Relaxed structures from a DFT study of the reaction O-SiHCl2* + NH2 → O-SiCl2* + NH3 (hydrogen abstraction by a radical; following O-H* + SiHCl3 → O-SiHCl2* + HCl; the grafted Si is bonded to one O of the surface) on α-cristobalite SiO2(101) with 4.9 single silanols per nm²

They can include metastable forms, forms that only their symmetry keeps from distorting, and reference structures, such as a clean host or a free molecule. Many lattices were held, and may come from another functional. Learned potentials proposed many of the starting structures, and made any amorphous part.

A slab (2 Cl, 18 H, 1 N, 64 O and 33 Si atoms, net moment 1 μB), relaxed in r2SCAN+rVV10 with the first 40 atoms held:
118
Lattice="12.8567 0 0 -2.0524 12.6918 0 0 0 25" pbc="T T F"
H 7.08 2.814 6
H 3.353 5.987 6
H -0.375 9.16 6
H 8.755 12.333 6
H 1.73 0.184 6.474
H 10.859 3.357 6.474
H 7.132 6.53 6.474
H 3.405 9.703 6.474
O 5.86 1.102 7.332
O 2.133 4.275 7.332
O 11.262 7.448 7.332
O 7.535 10.621 7.332
Si 6.589 2.542 7.355
Si 2.862 5.715 7.355
Si -0.866 8.888 7.355
Si 8.264 12.061 7.355
Si 2.254 0.294 7.843
O 9.266 0.518 7.774
Si 11.383 3.467 7.843
O 5.539 3.691 7.774
Si 7.656 6.64 7.843
O 1.812 6.864 7.774
Si 3.929 9.813 7.843
O 10.942 10.037 7.774
O 0 2.816 7.898
O 9.129 5.989 7.898
O 5.402 9.162 7.898
O 1.675 12.335 7.898
Si 5.232 0.017 8.345
O 2.383 1.84 8.29
Si 1.505 3.19 8.345
O 11.512 5.013 8.29
Si 10.634 6.363 8.345
O 7.785 8.186 8.29
Si 6.907 9.536 8.345
O 4.058 11.358 8.29
O 7.806 2.577 8.414
O 4.078 5.75 8.414
O 0.351 8.923 8.414
O 9.48 12.096 8.414
Si 9.109 1.722 8.849
O 10.41 2.678 8.865
Si 5.378 4.891 8.853
O 6.68 5.849 8.865
Si 1.65 8.065 8.856
O 2.953 9.021 8.867
Si 10.777 11.238 8.851
O -0.773 12.189 8.868
O 5.246 0.634 9.838
O 1.535 3.838 9.82
O 10.669 7.017 9.817
O 6.909 10.168 9.831
O 5.196 4.294 10.343
O 10.541 10.665 10.342
O 8.941 1.154 10.352
O 1.454 7.498 10.357
O 0.123 2.14 11.232
O 9.185 5.362 11.203
Si 4.589 0.41 11.293
Si 0.871 3.577 11.262
Si 9.985 6.769 11.25
O 5.45 8.547 11.3
Si 6.261 9.946 11.29
O 1.737 11.694 11.3
O 3.586 1.631 11.623
O -0.172 4.764 11.594
O 8.971 7.978 11.584
O 5.272 11.181 11.63
Si 9.438 1.398 11.875
Si 5.68 4.527 11.873
Si 1.928 7.681 11.897
Si 11.056 10.845 11.867
O -0.334 10.194 12.02
O 10.897 0.769 12.14
O 7.153 3.916 12.128
O 3.399 7.065 12.126
O 9.56 2.966 12.235
O 5.796 6.099 12.207
O 2.032 9.241 12.315
O -1.653 12.404 12.264
O 5.761 0.438 12.413
Si 12.455 1.109 12.377
O 2.031 3.623 12.388
Si 8.694 4.324 12.354
O 11.14 6.765 12.384
Si 4.94 7.457 12.397
O 7.438 9.964 12.398
Si 1.185 10.614 12.376
Si -0.402 5.891 12.739
Si 5.068 12.326 12.747
O 8.367 0.652 12.829
Si 3.354 2.769 12.758
O 4.634 3.755 12.837
O 0.874 6.88 12.833
Si 8.745 9.081 12.751
O 10.024 10.07 12.844
O -0.158 1.797 13.835
O 8.922 5.023 13.811
O 1.335 11.328 13.829
O 5.116 8.043 13.896
H 9.831 4.982 14.147
H 0.751 1.753 14.168
O 2.986 2.086 14.188
O -0.765 5.168 14.154
H 6.02 8.179 14.21
O 8.406 8.339 14.158
O 4.912 11.618 14.197
H -0.387 4.295 14.315
H 8.706 7.428 14.264
H 3.542 1.364 14.507
H 1.561 10.778 14.587
Si 4.513 11.722 15.743
Cl 5.538 0.768 16.092
Cl 3.292 10.16 16.243
H 5.682 11.686 16.628
N 5.909 11.705 19.078
H 5.552 12.66 19.217
H 5.095 11.12 19.308

A slab (2 Cl, 18 H, 1 N, 64 O and 33 Si atoms, net moment 1 μB), relaxed in r2SCAN+rVV10 with the first 40 atoms held:
118
Lattice="12.8567 0 0 -2.0524 12.6918 0 0 0 25" pbc="T T F"
H 7.08 2.814 6
H 3.353 5.987 6
H -0.375 9.16 6
H 8.755 12.333 6
H 1.73 0.184 6.474
H 10.859 3.357 6.474
H 7.132 6.53 6.474
H 3.405 9.703 6.474
O 5.86 1.102 7.332
O 2.133 4.275 7.332
O 11.262 7.448 7.332
O 7.535 10.621 7.332
Si 6.589 2.542 7.355
Si 2.862 5.715 7.355
Si -0.866 8.888 7.355
Si 8.264 12.061 7.355
Si 2.254 0.294 7.843
O 9.266 0.518 7.774
Si 11.383 3.467 7.843
O 5.539 3.691 7.774
Si 7.656 6.64 7.843
O 1.812 6.864 7.774
Si 3.929 9.813 7.843
O 10.942 10.037 7.774
O 0 2.816 7.898
O 9.129 5.989 7.898
O 5.402 9.162 7.898
O 1.675 12.335 7.898
Si 5.232 0.017 8.345
O 2.383 1.84 8.29
Si 1.505 3.19 8.345
O 11.512 5.013 8.29
Si 10.634 6.363 8.345
O 7.785 8.186 8.29
Si 6.907 9.536 8.345
O 4.058 11.358 8.29
O 7.806 2.577 8.414
O 4.078 5.75 8.414
O 0.351 8.923 8.414
O 9.48 12.096 8.414
Si 9.109 1.722 8.85
O 10.41 2.678 8.866
Si 5.378 4.891 8.853
O 6.679 5.849 8.865
Si 1.65 8.065 8.856
O 2.953 9.022 8.867
Si 10.777 11.238 8.851
O -0.773 12.189 8.868
O 5.244 0.638 9.837
O 1.533 3.839 9.82
O 10.668 7.017 9.817
O 6.911 10.169 9.831
O 5.197 4.294 10.344
O 10.537 10.665 10.341
O 8.941 1.155 10.354
O 1.456 7.498 10.357
O 0.122 2.144 11.235
O 9.187 5.362 11.204
Si 4.587 0.416 11.292
Si 0.87 3.582 11.262
Si 9.985 6.77 11.251
O 5.452 8.549 11.3
Si 6.262 9.948 11.29
O 1.737 11.699 11.299
O 3.585 1.636 11.626
O -0.173 4.769 11.594
O 8.97 7.979 11.584
O 5.274 11.183 11.627
Si 9.439 1.398 11.876
Si 5.681 4.529 11.873
Si 1.929 7.684 11.897
Si 11.056 10.845 11.863
O -0.334 10.194 12.013
O 10.899 0.77 12.142
O 7.153 3.917 12.129
O 3.4 7.069 12.127
O 9.56 2.966 12.238
O 5.798 6.101 12.207
O 2.033 9.245 12.311
O -1.651 12.405 12.258
O 5.763 0.445 12.408
Si 12.457 1.11 12.378
O 2.031 3.631 12.387
Si 8.695 4.325 12.356
O 11.14 6.769 12.384
Si 4.942 7.459 12.397
O 7.439 9.968 12.398
Si 1.183 10.616 12.372
Si -0.402 5.896 12.739
Si 5.068 12.329 12.743
O 8.371 0.649 12.833
Si 3.353 2.775 12.759
O 4.634 3.758 12.838
O 0.875 6.884 12.833
Si 8.747 9.084 12.75
O 10.026 10.072 12.844
O -0.155 1.791 13.839
O 8.923 5.025 13.812
O 1.324 11.329 13.827
O 5.122 8.043 13.897
H 9.831 4.984 14.149
H 0.757 1.753 14.167
O 2.977 2.096 14.189
O -0.767 5.176 14.155
H 6.026 8.179 14.208
O 8.409 8.343 14.159
O 4.896 11.612 14.191
H -0.373 4.314 14.33
H 8.706 7.431 14.263
H 3.542 1.389 14.524
H 1.549 10.778 14.585
Si 4.493 11.719 15.745
Cl 5.487 0.779 16.053
Cl 3.266 10.125 16.211
H 5.926 11.63 18.483
H 6.774 0.023 18.754
H 4.413 11.105 18.851
N 5.102 11.821 19.041

A slab (2 Cl, 15 H, 64 O and 33 Si atoms, net moment 1 μB), relaxed in r2SCAN+rVV10 with the first 40 atoms held:
114
Lattice="12.8567 0 0 -2.0524 12.6918 0 0 0 25" pbc="T T F"
H 7.08 2.814 6
H 3.353 5.987 6
H -0.375 9.16 6
H 8.755 12.333 6
H 1.73 0.184 6.474
H 10.859 3.357 6.474
H 7.132 6.53 6.474
H 3.405 9.703 6.474
O 5.86 1.102 7.332
O 2.133 4.275 7.332
O 11.262 7.448 7.332
O 7.535 10.621 7.332
Si 6.589 2.542 7.355
Si 2.862 5.715 7.355
Si -0.866 8.888 7.355
Si 8.264 12.061 7.355
Si 2.254 0.294 7.843
O 9.266 0.518 7.774
Si 11.383 3.467 7.843
O 5.539 3.691 7.774
Si 7.656 6.64 7.843
O 1.812 6.864 7.774
Si 3.929 9.813 7.843
O 10.942 10.037 7.774
O 0 2.816 7.898
O 9.129 5.989 7.898
O 5.402 9.162 7.898
O 1.675 12.335 7.898
Si 5.232 0.017 8.345
O 2.383 1.84 8.29
Si 1.505 3.19 8.345
O 11.512 5.013 8.29
Si 10.634 6.363 8.345
O 7.785 8.186 8.29
Si 6.907 9.536 8.345
O 4.058 11.358 8.29
O 7.806 2.577 8.414
O 4.078 5.75 8.414
O 0.351 8.923 8.414
O 9.48 12.096 8.414
Si 9.109 1.722 8.85
O 10.41 2.678 8.865
Si 5.378 4.891 8.853
O 6.679 5.849 8.865
Si 1.65 8.065 8.856
O 2.953 9.022 8.867
Si 10.777 11.237 8.851
O -0.773 12.189 8.868
O 5.246 0.635 9.838
O 1.535 3.839 9.82
O 10.67 7.018 9.816
O 6.911 10.169 9.831
O 5.197 4.294 10.343
O 10.54 10.664 10.341
O 8.942 1.154 10.354
O 1.455 7.497 10.357
O 0.127 2.141 11.234
O 9.189 5.36 11.203
Si 4.592 0.413 11.295
Si 0.873 3.579 11.262
Si 9.987 6.769 11.25
O 5.453 8.548 11.299
Si 6.265 9.946 11.291
O 1.741 11.697 11.305
O 3.591 1.634 11.629
O -0.171 4.765 11.595
O 8.972 7.976 11.585
O 5.276 11.181 11.632
Si 9.442 1.398 11.876
Si 5.683 4.529 11.872
Si 1.931 7.681 11.896
Si 11.059 10.843 11.864
O -0.331 10.192 12.015
O 10.902 0.769 12.14
O 7.155 3.916 12.127
O 3.402 7.065 12.123
O 9.562 2.966 12.238
O 5.801 6.101 12.206
O 2.036 9.241 12.313
O -1.648 12.403 12.259
O 5.768 0.441 12.412
Si 12.46 1.108 12.377
O 2.035 3.628 12.386
Si 8.697 4.324 12.354
O 11.143 6.767 12.384
Si 4.943 7.458 12.396
O 7.442 9.965 12.398
Si 1.187 10.613 12.376
Si -0.4 5.893 12.739
Si 5.073 12.328 12.747
O 8.375 0.649 12.834
Si 3.357 2.774 12.76
O 4.637 3.759 12.839
O 0.877 6.881 12.833
Si 8.749 9.081 12.751
O 10.029 10.069 12.844
O -0.152 1.79 13.837
O 8.924 5.024 13.811
O 1.333 11.323 13.831
O 5.119 8.044 13.895
H 9.832 4.982 14.149
H 0.759 1.753 14.166
O 2.982 2.096 14.191
O -0.765 5.174 14.155
H 6.023 8.176 14.21
O 8.412 8.341 14.16
O 4.907 11.613 14.198
H -0.376 4.308 14.328
H 8.709 7.428 14.264
H 3.548 1.391 14.527
H 1.546 10.769 14.591
Si 4.489 11.724 15.746
Cl 5.507 0.787 16.07
Cl 3.278 10.134 16.236
